Relaxed structures from a DFT study of Ru substituting for Al at the coincidence interface of RuAl(110) with Ti(0001)

They can include metastable forms and reference structures, such as a clean host or a free molecule. Learned potentials proposed many of the starting structures, and made any amorphous part.

A periodic cell (Al59Ru61Ti72), relaxed in r2SCAN with the first 38 atoms held:
192
Lattice="8.9482 4.2182 0 -2.9827 12.6547 0 -0.1492 -0.9537 22.2344" pbc="T T T"
Ti 2.856 1.254 19.24
Ti 2.778 13.701 19.25
Ti -0.05 1.439 19.283
Ti -1.22 3.969 19.327
Ti 4.975 8.47 19.323
Ti 6.72 10.925 19.283
Ti 3.974 11.203 19.319
Ti 5.659 13.474 19.33
Ti 6.041 5.853 19.366
Ti 3.259 6.085 19.406
Ti 0.498 6.358 19.377
Ti 2.273 8.807 19.404
Ti -0.477 9.043 19.405
Ti 7.348 3.346 19.546
Ti 4.458 3.516 19.536
Ti 1.592 3.727 19.467
Ti 1.17 11.446 19.471
Ti -1.696 11.624 19.53
Ru 5.856 7.551 21.419
Ru 5.816 11.782 21.43
Ru -0.094 3.385 21.458
Ru 2.894 3.369 21.535
Ru -0.136 7.584 21.454
Ru 2.866 7.565 21.456
Ru -0.166 11.747 21.544
Ru 2.815 11.728 21.479
Ru -0.139 -0.886 21.566
Ru 5.859 3.344 21.566
Al 1.38 1.241 21.705
Al 4.337 1.221 21.696
Al -1.605 5.46 21.748
Al 4.301 13.88 21.736
Al 4.407 5.44 21.793
Al 7.379 5.45 21.752
Al 1.424 5.458 21.792
Al -1.681 9.682 21.786
Al 1.304 9.677 21.804
Al 4.324 9.673 21.759
Ru 0.039 2.199 1.522
Ru 3.006 2.188 1.506
Al 1.527 4.302 1.512
Al 4.508 4.296 1.536
Al 7.48 4.297 1.545
Ru 0.027 6.407 1.54
Ru 6.014 6.415 1.549
Al -1.482 8.513 1.495
Al 1.515 8.517 1.502
Al 4.508 8.52 1.495
Al 7.495 8.522 1.493
Ru 5.99 10.625 1.533
Al -1.478 12.735 1.541
Al 1.505 12.73 1.517
Al 4.482 12.728 1.493
Ru 2.991 14.834 1.515
Ru 5.963 14.835 1.542
Ru 3.026 6.409 1.56
Ru 0.002 10.62 1.564
Ru 3.002 10.623 1.552
Ru 0.021 0.079 3.636
Al 1.522 2.192 3.649
Al 4.496 2.189 3.649
Ru 0.034 4.304 3.619
Ru 3.014 4.301 3.628
Ru 5.992 4.299 3.634
Ru 0.022 8.516 3.612
Ru 3.011 8.516 3.615
Ru 6 8.52 3.614
Ru 0.02 12.735 3.63
Ru 3.004 12.736 3.62
Ru 5.982 12.732 3.611
Al -1.463 6.409 3.665
Al 1.52 6.41 3.668
Al 4.512 6.412 3.673
Al 7.497 6.411 3.663
Al -1.482 10.624 3.674
Al 1.511 10.626 3.676
Al 4.501 10.623 3.67
Al 4.487 14.844 3.66
Al 1.538 4.308 5.734
Al 4.506 4.306 5.742
Al 7.473 4.305 5.749
Al -1.468 8.523 5.714
Al 1.521 8.525 5.717
Al 4.512 8.527 5.718
Al 7.503 8.525 5.719
Al -1.477 12.74 5.734
Al 1.506 12.739 5.723
Al 4.494 12.741 5.719
Ru 0.035 2.198 5.761
Ru 3.008 2.204 5.757
Ru 0.037 6.419 5.773
Ru 3.014 6.412 5.772
Ru 6.002 6.411 5.766
Ru 0.017 10.629 5.778
Ru 3.008 10.632 5.777
Ru 6 10.634 5.773
Ru 5.983 14.849 5.772
Ru 3.007 14.857 5.763
Al 1.53 2.204 7.846
Al 4.49 2.191 7.842
Al 7.498 6.414 7.845
Ru 0.024 8.528 7.846
Ru 3.012 8.534 7.839
Ru 6.035 8.531 7.833
Ru 2.995 12.74 7.837
Ru 5.992 12.741 7.838
Ru -0.001 0.08 7.872
Ru 0.077 4.317 7.851
Ru 3.068 4.321 7.907
Ru 5.955 4.307 7.92
Al -1.44 6.42 7.889
Al 1.541 6.424 7.888
Al 4.518 6.434 7.859
Al -1.482 10.63 7.894
Al 1.505 10.638 7.891
Al 4.509 10.631 7.879
Ru -0.007 12.738 7.853
Al 4.483 14.851 7.873
Al 4.576 8.548 9.81
Al 7.58 8.535 9.836
Al 1.453 12.735 9.835
Al 4.461 12.715 9.825
Al 1.601 4.33 9.907
Al 7.448 4.295 9.934
Al -1.477 8.514 9.866
Al 1.525 8.551 9.854
Al -1.53 12.73 9.873
Ru 0.046 2.211 10.048
Ru 3.008 2.185 10.051
Ru 3.075 6.522 10.096
Ru 6.034 6.473 10.051
Ru 2.954 14.799 10.064
Ru 5.949 14.798 10.148
Ru 0.075 6.427 10.186
Ru -0.002 10.642 10.206
Ru 3.002 10.629 10.165
Ru 6.015 10.613 10.165
Ru 4.519 4.343 10.264
Ti 4.397 1.992 12.137
Ti 1.507 2.167 12.051
Ti 7.557 6.56 12.07
Ti 4.688 6.74 12.128
Ti 4.275 14.467 12.112
Ti 6.35 9.155 12.207
Ti 3.591 9.385 12.209
Ti 2.621 12.105 12.212
Ti -0.17 12.331 12.246
Ti -0.048 -0.123 12.338
Ti 5.934 4.27 12.332
Ti 3.151 4.435 12.335
Ti 0.212 4.708 12.293
Ti 1.891 6.957 12.256
Ti -0.85 7.27 12.33
Ti 0.898 9.706 12.311
Ti -1.853 10.012 12.282
Ti 5.376 11.837 12.253
Ti 2.872 1.28 14.503
Ti 0.043 1.522 14.52
Ti 5.538 13.453 14.536
Ti 2.743 13.69 14.503
Ti 7.377 3.37 14.625
Ti 1.682 3.801 14.62
Ti -1.163 4.017 14.581
Ti 6.164 5.926 14.564
Ti 3.354 6.124 14.616
Ti 0.541 6.351 14.633
Ti 4.99 8.452 14.562
Ti 2.202 8.669 14.611
Ti -0.608 8.945 14.598
Ti 6.668 10.805 14.594
Ti 3.863 11.055 14.555
Ti 1.083 11.336 14.597
Ti -1.707 11.58 14.635
Ti 4.531 3.579 14.718
Ti 4.327 1.942 16.986
Ti 1.47 2.178 16.982
Ti 7.582 6.608 16.984
Ti 4.796 6.851 17.001
Ti -0.791 7.383 17.023
Ti 6.466 9.244 17.018
Ti 3.676 9.498 17
Ti 0.885 9.733 17.034
Ti -1.918 9.946 17.04
Ti 5.325 11.846 16.974
Ti 2.517 12.047 17.011
Ti 4.2 14.398 16.994
Ti -0.133 -0.193 17.093
Ti 5.982 4.256 17.113
Ti 3.134 4.495 17.118
Ti 0.329 4.75 17.076
Ti 2.007 7.122 17.056
Ti -0.295 12.25 17.061

A periodic cell (Al59Ru61Ti72), relaxed in r2SCAN with the first 38 atoms held:
192
Lattice="8.9482 4.2182 0 -2.9827 12.6547 0 -0.1492 -0.9537 22.2344" pbc="T T T"
Ti 2.856 1.254 19.24
Ti 2.778 13.701 19.25
Ti -0.05 1.439 19.283
Ti -1.22 3.969 19.327
Ti 4.975 8.47 19.323
Ti 6.72 10.925 19.283
Ti 3.974 11.203 19.319
Ti 5.659 13.474 19.33
Ti 6.041 5.853 19.366
Ti 3.259 6.085 19.406
Ti 0.498 6.358 19.377
Ti 2.273 8.807 19.404
Ti -0.477 9.043 19.405
Ti 7.348 3.346 19.546
Ti 4.458 3.516 19.536
Ti 1.592 3.727 19.467
Ti 1.17 11.446 19.471
Ti -1.696 11.624 19.53
Ru 5.856 7.551 21.419
Ru 5.816 11.782 21.43
Ru -0.094 3.385 21.458
Ru 2.894 3.369 21.535
Ru -0.136 7.584 21.454
Ru 2.866 7.565 21.456
Ru -0.166 11.747 21.544
Ru 2.815 11.728 21.479
Ru -0.139 -0.886 21.566
Ru 5.859 3.344 21.566
Al 1.38 1.241 21.705
Al 4.337 1.221 21.696
Al -1.605 5.46 21.748
Al 4.301 13.88 21.736
Al 4.407 5.44 21.793
Al 7.379 5.45 21.752
Al 1.424 5.458 21.792
Al -1.681 9.682 21.786
Al 1.304 9.677 21.804
Al 4.324 9.673 21.759
Ru 0.037 2.192 1.523
Ru 3.004 2.181 1.506
Al 1.523 4.295 1.515
Al 4.504 4.288 1.537
Al 7.477 4.289 1.544
Ru 0.024 6.4 1.541
Ru 6.011 6.405 1.549
Al -1.487 8.505 1.496
Al 1.51 8.509 1.502
Al 4.506 8.512 1.494
Al 7.492 8.515 1.492
Ru 5.987 10.615 1.532
Al -1.481 12.727 1.539
Al 1.502 12.722 1.518
Al 4.481 12.72 1.495
Ru 2.988 14.825 1.516
Ru 5.96 14.827 1.541
Ru 3.023 6.4 1.561
Ru -0.001 10.614 1.563
Ru 3 10.614 1.552
Ru 0.015 0.065 3.632
Al 1.519 2.175 3.65
Al 4.487 2.175 3.648
Ru 0.027 4.285 3.621
Ru 3.008 4.286 3.632
Ru 5.986 4.283 3.635
Ru 0.013 8.501 3.612
Ru 3.007 8.503 3.611
Ru 5.993 8.504 3.613
Ru 0.014 12.717 3.629
Ru 2.996 12.719 3.622
Ru 5.978 12.72 3.614
Al -1.469 6.392 3.668
Al 1.514 6.395 3.67
Al 4.507 6.395 3.672
Al 7.489 6.396 3.664
Al -1.487 10.61 3.672
Al 1.505 10.608 3.674
Al 4.495 10.612 3.67
Al 4.481 14.827 3.661
Al 1.525 4.285 5.732
Al 4.506 4.286 5.748
Al 7.472 4.282 5.743
Al -1.479 8.501 5.72
Al 1.51 8.503 5.712
Al 4.502 8.503 5.715
Al 7.493 8.505 5.721
Al -1.49 12.717 5.736
Al 1.495 12.718 5.722
Al 4.486 12.717 5.72
Ru 0.026 2.168 5.761
Ru 3.002 2.176 5.759
Ru 0.028 6.396 5.776
Ru 3.01 6.396 5.772
Ru 5.989 6.389 5.769
Ru 0.01 10.606 5.775
Ru 2.997 10.609 5.776
Ru 5.988 10.611 5.776
Ru 2.994 14.835 5.76
Ru 5.979 14.832 5.77
Al 1.508 2.169 7.845
Al 4.486 2.177 7.846
Al 7.491 6.399 7.847
Ru 0.022 8.497 7.847
Ru 2.999 8.501 7.834
Ru 5.999 8.502 7.833
Ru -0.023 12.709 7.849
Ru 2.965 12.711 7.835
Ru 5.979 12.709 7.846
Ru -0.03 0.051 7.904
Ru 0.06 4.287 7.854
Ru 3.037 4.291 7.873
Ru 6.029 4.284 7.919
Al -1.457 6.384 7.885
Al 1.532 6.393 7.896
Al 4.511 6.392 7.878
Al -1.492 10.6 7.884
Al 1.492 10.602 7.894
Al 4.486 10.608 7.883
Al 4.478 14.811 7.853
Al 4.529 8.512 9.818
Al 7.544 8.499 9.829
Al 1.426 12.704 9.832
Al 4.417 12.682 9.823
Al 1.587 4.295 9.878
Al 4.535 4.292 9.935
Al -1.481 8.454 9.852
Al 1.519 8.489 9.87
Al -1.546 12.694 9.901
Ru 2.981 2.164 10.047
Ru 2.972 14.779 10.046
Ru 0.031 2.195 10.052
Ru 6.043 6.451 10.074
Ru 5.927 14.725 10.086
Ru 0.044 6.366 10.19
Ru 3.055 6.443 10.156
Ru -0.024 10.59 10.195
Ru 2.972 10.603 10.178
Ru 5.985 10.58 10.166
Ru 7.471 4.268 10.26
Ti 4.415 2.034 12.043
Ti 1.511 2.205 12.069
Ti 7.574 6.608 12.118
Ti 4.312 14.513 12.13
Ti 4.723 6.758 12.158
Ti 6.38 9.194 12.205
Ti 3.649 9.419 12.241
Ti -1.82 10.061 12.199
Ti 5.424 11.896 12.23
Ti 2.658 12.145 12.208
Ti -0.096 -0.083 12.32
Ti 6.058 4.286 12.334
Ti 0.238 4.758 12.261
Ti 1.936 7.027 12.325
Ti -0.799 7.334 12.325
Ti 0.955 9.777 12.319
Ti -0.136 12.364 12.27
Ti 3.104 4.513 12.357
Ti 2.905 1.324 14.499
Ti 3.893 11.093 14.55
Ti 5.568 13.483 14.516
Ti 2.755 13.73 14.483
Ti 0.06 1.533 14.551
Ti 4.548 3.61 14.632
Ti 1.68 3.822 14.613
Ti -1.134 4.055 14.572
Ti 6.191 5.944 14.582
Ti 3.375 6.162 14.618
Ti 0.561 6.376 14.641
Ti 5.021 8.466 14.584
Ti 2.215 8.714 14.626
Ti -0.589 8.997 14.581
Ti 6.681 10.839 14.586
Ti 1.108 11.372 14.612
Ti -1.694 11.615 14.612
Ti 7.39 3.386 14.705
Ti 4.343 1.968 16.967
Ti 1.476 2.19 16.987
Ti 7.591 6.62 16.983
Ti 4.804 6.869 17.019
Ti -0.784 7.399 17.017
Ti 6.48 9.26 17.016
Ti 3.684 9.515 16.998
Ti 0.889 9.748 17.043
Ti -1.917 9.965 17.021
Ti 5.338 11.857 16.974
Ti 2.52 12.061 17.01
Ti 4.206 14.39 17.002
Ti -0.124 -0.179 17.094
Ti 5.97 4.267 17.115
Ti 3.147 4.498 17.117
Ti 0.341 4.767 17.076
Ti 2.013 7.138 17.07
Ti -0.291 12.265 17.059

A periodic cell (Al59Ru61Ti72), relaxed in r2SCAN with the first 38 atoms held:
192
Lattice="8.9482 4.2182 0 -2.9827 12.6547 0 -0.1492 -0.9537 22.2344" pbc="T T T"
Ti 2.856 1.254 19.24
Ti 2.778 13.701 19.25
Ti -0.05 1.439 19.283
Ti -1.22 3.969 19.327
Ti 4.975 8.47 19.323
Ti 6.72 10.925 19.283
Ti 3.974 11.203 19.319
Ti 5.659 13.474 19.33
Ti 6.041 5.853 19.366
Ti 3.259 6.085 19.406
Ti 0.498 6.358 19.377
Ti 2.273 8.807 19.404
Ti -0.477 9.043 19.405
Ti 7.348 3.346 19.546
Ti 4.458 3.516 19.536
Ti 1.592 3.727 19.467
Ti 1.17 11.446 19.471
Ti -1.696 11.624 19.53
Ru 5.856 7.551 21.419
Ru 5.816 11.782 21.43
Ru -0.094 3.385 21.458
Ru 2.894 3.369 21.535
Ru -0.136 7.584 21.454
Ru 2.866 7.565 21.456
Ru -0.166 11.747 21.544
Ru 2.815 11.728 21.479
Ru -0.139 -0.886 21.566
Ru 5.859 3.344 21.566
Al 1.38 1.241 21.705
Al 4.337 1.221 21.696
Al -1.605 5.46 21.748
Al 4.301 13.88 21.736
Al 4.407 5.44 21.793
Al 7.379 5.45 21.752
Al 1.424 5.458 21.792
Al -1.681 9.682 21.786
Al 1.304 9.677 21.804
Al 4.324 9.673 21.759
Ru 0.043 2.208 1.522
Ru 3.011 2.199 1.505
Al 1.532 4.311 1.513
Al 4.512 4.305 1.538
Al 7.484 4.306 1.548
Ru 0.033 6.419 1.539
Ru 6.017 6.425 1.547
Al -1.476 8.522 1.496
Al 1.519 8.526 1.504
Al 4.513 8.529 1.497
Al 7.502 8.531 1.491
Ru 5.995 10.634 1.531
Al -1.474 12.745 1.54
Al 1.509 12.74 1.514
Al 4.488 12.737 1.491
Ru 2.996 14.844 1.516
Ru 5.967 14.843 1.543
Ru 3.03 6.421 1.561
Ru 0.005 10.632 1.564
Ru 3.006 10.635 1.553
Ru 0.029 0.101 3.637
Al 1.533 2.21 3.649
Al 4.504 2.21 3.649
Ru 0.044 4.322 3.618
Ru 3.021 4.32 3.631
Ru 5.998 4.316 3.639
Ru 0.03 8.532 3.615
Ru 3.023 8.535 3.617
Ru 6.013 8.542 3.612
Ru 0.03 12.755 3.627
Ru 3.011 12.752 3.617
Ru 5.994 12.751 3.611
Al -1.453 6.428 3.662
Al 1.53 6.431 3.67
Al 4.524 6.43 3.672
Al 7.504 6.431 3.659
Al -1.473 10.646 3.676
Al 1.52 10.641 3.676
Al 4.512 10.643 3.667
Al 4.495 14.863 3.662
Al 1.543 4.335 5.736
Al 7.487 4.332 5.747
Al -1.451 8.552 5.718
Al 1.534 8.554 5.719
Al 4.535 8.552 5.713
Al 7.524 8.554 5.726
Al -1.465 12.767 5.732
Al 1.518 12.768 5.719
Al 4.513 12.768 5.715
Ru 0.044 2.232 5.758
Ru 3.023 2.233 5.759
Al 4.509 4.335 5.756
Ru 0.045 6.439 5.772
Ru 3.032 6.439 5.769
Ru 6.018 6.444 5.764
Ru 0.032 10.658 5.778
Ru 3.026 10.66 5.772
Ru 6.017 10.663 5.77
Ru 3.014 14.879 5.765
Ru 5.995 14.876 5.776
Al 1.531 2.227 7.84
Al 4.541 6.452 7.848
Ru 0.038 8.572 7.848
Ru 3.064 8.568 7.826
Ru 6.066 8.566 7.834
Ru 0.023 12.775 7.846
Ru 3.015 12.775 7.825
Ru 6.007 12.78 7.844
Ru 0.016 0.118 7.873
Al 4.497 2.239 7.86
Ru 5.992 4.338 7.89
Ru 0.116 4.359 7.898
Ru 2.996 4.351 7.924
Al -1.424 6.46 7.886
Al 1.552 6.478 7.866
Al 7.526 6.457 7.85
Al -1.466 10.675 7.895
Al 1.534 10.667 7.881
Al 4.538 10.672 7.88
Al 4.502 14.884 7.882
Al 1.603 8.608 9.813
Al 4.624 8.579 9.813
Al 1.493 12.77 9.823
Al 4.477 12.771 9.834
Al 7.464 4.328 9.911
Al -1.464 8.589 9.872
Al 7.612 8.59 9.883
Al -1.506 12.777 9.865
Al 4.503 4.357 9.95
Ru 0.071 2.245 10.059
Ru 2.984 2.212 10.058
Ru 3.09 6.547 10.054
Ru 6.058 6.486 10.056
Ru 0.112 6.575 10.098
Ru 2.983 14.845 10.098
Ru 0.033 10.688 10.189
Ru 3.047 10.666 10.156
Ru 6.051 10.658 10.179
Ru 5.972 14.863 10.191
Ru 1.586 4.415 10.269
Ti 4.377 1.975 12.073
Ti 1.498 2.112 12.146
Ti 7.547 6.514 12.057
Ti 4.657 6.696 12.087
Ti 1.811 6.873 12.144
Ti 6.285 9.095 12.24
Ti 3.53 9.327 12.196
Ti 0.805 9.601 12.248
Ti 2.559 12.045 12.228
Ti -0.199 12.281 12.228
Ti 4.245 14.426 12.187
Ti -0.059 -0.163 12.303
Ti 3.022 4.401 12.342
Ti 0.241 4.577 12.327
Ti -0.932 7.145 12.289
Ti -1.904 9.941 12.326
Ti 5.306 11.753 12.272
Ti 5.984 4.255 12.374
Ti 2.876 1.225 14.51
Ti 0.007 1.474 14.522
Ti 6.13 5.918 14.545
Ti 2.702 13.659 14.511
Ti 7.374 3.335 14.633
Ti 4.512 3.554 14.641
Ti -1.184 3.989 14.607
Ti 3.317 6.1 14.582
Ti 0.518 6.301 14.624
Ti 4.948 8.421 14.59
Ti 2.16 8.625 14.565
Ti -0.627 8.878 14.593
Ti 6.637 10.769 14.602
Ti 3.834 11.013 14.566
Ti 1.041 11.262 14.583
Ti -1.739 11.552 14.626
Ti 5.501 13.391 14.555
Ti 1.671 3.751 14.722
Ti 4.315 1.95 16.975
Ti 1.453 2.137 16.999
Ti 7.573 6.593 16.982
Ti 4.778 6.835 17.003
Ti 1.995 7.097 17.025
Ti -0.8 7.359 17.015
Ti 6.447 9.223 17.025
Ti 3.654 9.479 17.001
Ti 0.877 9.709 17.029
Ti -1.924 9.924 17.034
Ti 5.313 11.826 16.979
Ti 2.498 12.036 17.008
Ti 4.194 14.378 17.008
Ti -0.144 -0.212 17.094
Ti 5.972 4.235 17.115
Ti 3.147 4.485 17.116
Ti 0.313 4.741 17.084
Ti -0.296 12.23 17.059

A periodic cell (Al59Ru61Ti72), relaxed in r2SCAN with the first 38 atoms held:
192
Lattice="8.9482 4.2182 0 -2.9827 12.6547 0 -0.1492 -0.9537 22.2344" pbc="T T T"
Ti 2.856 1.254 19.24
Ti 2.778 13.701 19.25
Ti -0.05 1.439 19.283
Ti -1.22 3.969 19.327
Ti 4.975 8.47 19.323
Ti 6.72 10.925 19.283
Ti 3.974 11.203 19.319
Ti 5.659 13.474 19.33
Ti 6.041 5.853 19.366
Ti 3.259 6.085 19.406
Ti 0.498 6.358 19.377
Ti 2.273 8.807 19.404
Ti -0.477 9.043 19.405
Ti 7.348 3.346 19.546
Ti 4.458 3.516 19.536
Ti 1.592 3.727 19.467
Ti 1.17 11.446 19.471
Ti -1.696 11.624 19.53
Ru 5.856 7.551 21.419
Ru 5.816 11.782 21.43
Ru -0.094 3.385 21.458
Ru 2.894 3.369 21.535
Ru -0.136 7.584 21.454
Ru 2.866 7.565 21.456
Ru -0.166 11.747 21.544
Ru 2.815 11.728 21.479
Ru -0.139 -0.886 21.566
Ru 5.859 3.344 21.566
Al 1.38 1.241 21.705
Al 4.337 1.221 21.696
Al -1.605 5.46 21.748
Al 4.301 13.88 21.736
Al 4.407 5.44 21.793
Al 7.379 5.45 21.752
Al 1.424 5.458 21.792
Al -1.681 9.682 21.786
Al 1.304 9.677 21.804
Al 4.324 9.673 21.759
Ru 0.033 2.18 1.523
Ru 3.001 2.172 1.506
Al 1.52 4.285 1.514
Al 4.501 4.279 1.54
Al 7.474 4.279 1.546
Ru 0.022 6.388 1.54
Ru 6.007 6.395 1.55
Al -1.489 8.495 1.497
Al 1.504 8.499 1.502
Al 4.501 8.503 1.493
Al 7.489 8.505 1.49
Ru 5.984 10.604 1.533
Al -1.486 12.718 1.539
Al 1.497 12.713 1.516
Al 4.476 12.711 1.496
Ru 2.984 14.816 1.516
Ru 5.957 14.816 1.541
Ru 3.02 6.392 1.562
Ru -0.006 10.603 1.562
Ru 2.996 10.605 1.551
Ru 0.009 0.047 3.636
Al 4.482 2.155 3.647
Ru 0.02 4.266 3.619
Ru 3.001 4.265 3.634
Ru 5.981 4.266 3.64
Ru 0.008 8.486 3.614
Ru 2.997 8.486 3.611
Ru 5.988 8.488 3.609
Ru 0.006 12.7 3.628
Ru 2.987 12.698 3.621
Ru 5.969 12.701 3.616
Al 1.51 2.157 3.651
Al -1.475 6.378 3.667
Al 1.508 6.375 3.673
Al 4.5 6.377 3.675
Al 7.483 6.376 3.664
Al -1.494 10.59 3.673
Al 1.498 10.591 3.671
Al 4.487 10.592 3.667
Al 4.472 14.81 3.659
Al 1.516 4.26 5.732
Al 4.493 4.259 5.747
Al -1.486 8.473 5.721
Al 1.496 8.475 5.718
Al 4.487 8.478 5.708
Al 7.483 8.477 5.715
Al -1.494 12.69 5.738
Al 1.478 12.691 5.726
Al 4.468 12.692 5.716
Ru 0.013 2.142 5.764
Ru 2.992 2.142 5.759
Al 7.472 4.257 5.758
Ru 0.016 6.368 5.779
Ru 3.001 6.369 5.776
Ru 5.984 6.369 5.77
Ru 0.004 10.586 5.772
Ru 2.984 10.58 5.772
Ru 5.974 10.585 5.772
Ru 2.983 14.804 5.76
Ru 5.962 14.806 5.767
Al 1.506 2.145 7.845
Al 4.462 2.136 7.847
Ru 0.028 4.252 7.849
Ru 2.992 8.463 7.838
Ru 5.982 8.468 7.82
Ru 2.939 12.678 7.833
Ru 5.939 12.675 7.833
Al 4.46 14.794 7.848
Ru 0.04 0.021 7.923
Ru 3.021 4.254 7.877
Ru 5.994 4.254 7.892
Al -1.483 6.356 7.883
Al 1.518 6.35 7.895
Al 4.497 6.359 7.887
Al 7.485 6.352 7.864
Ru 0.01 8.455 7.855
Al -1.501 10.552 7.86
Al 1.48 10.565 7.883
Al 4.465 10.569 7.883
Ru -0.057 12.67 7.89
Al -1.549 8.404 9.83
Al 4.518 8.455 9.831
Al 7.504 8.465 9.819
Al 4.381 12.655 9.813
Al 1.561 4.248 9.869
Al 4.523 4.265 9.916
Al 1.519 8.42 9.87
Al 1.396 12.654 9.871
Al 7.48 4.232 9.951
Ru 5.921 14.7 10.05
Ru 2.967 2.135 10.059
Ru 0.048 2.167 10.066
Ru 6.024 6.405 10.105
Ru -0.051 10.457 10.092
Ru 2.936 14.763 10.052
Ru 0.013 6.319 10.193
Ru 3.03 6.376 10.183
Ru 5.945 10.549 10.165
Ru 2.947 10.571 10.187
Ru -1.526 12.634 10.255
Ti 4.342 14.549 12.048
Ti 4.42 2.065 12.072
Ti 1.521 2.264 12.126
Ti 7.593 6.598 12.101
Ti -1.748 10.162 12.144
Ti 0.254 4.797 12.241
Ti 4.754 6.81 12.216
Ti 6.441 9.21 12.219
Ti 5.487 11.95 12.206
Ti 2.731 12.193 12.22
Ti 0.012 -0.066 12.338
Ti 3.113 4.574 12.332
Ti -0.731 7.438 12.285
Ti 3.728 9.501 12.264
Ti 1.017 9.873 12.253
Ti -0.163 12.442 12.295
Ti 6.008 4.323 12.384
Ti 1.984 7.088 12.36
Ti 2.917 1.356 14.545
Ti -0.556 9.044 14.543
Ti 5.606 13.529 14.484
Ti 2.792 13.781 14.487
Ti 0.086 1.556 14.564
Ti 7.414 3.415 14.635
Ti 4.536 3.638 14.644
Ti 1.705 3.88 14.614
Ti -1.1 4.06 14.58
Ti 6.215 5.982 14.573
Ti 3.403 6.19 14.633
Ti 0.563 6.411 14.635
Ti 5.041 8.502 14.595
Ti 2.235 8.774 14.61
Ti 6.716 10.874 14.569
Ti 3.93 11.144 14.56
Ti 1.143 11.424 14.592
Ti -1.677 11.628 14.689
Ti 4.354 1.982 16.977
Ti 1.48 2.208 16.987
Ti 7.597 6.635 16.992
Ti 4.813 6.883 17.032
Ti -0.772 7.415 17.011
Ti 6.488 9.276 17.011
Ti 3.69 9.528 17.002
Ti 0.891 9.769 17.029
Ti -1.912 9.958 17.02
Ti 5.344 11.871 16.969
Ti 2.525 12.075 17.009
Ti 4.224 14.408 16.981
Ti -0.127 -0.166 17.095
Ti 5.982 4.271 17.118
Ti 3.155 4.512 17.12
Ti 0.35 4.785 17.075
Ti 2.019 7.154 17.069
Ti -0.281 12.275 17.069
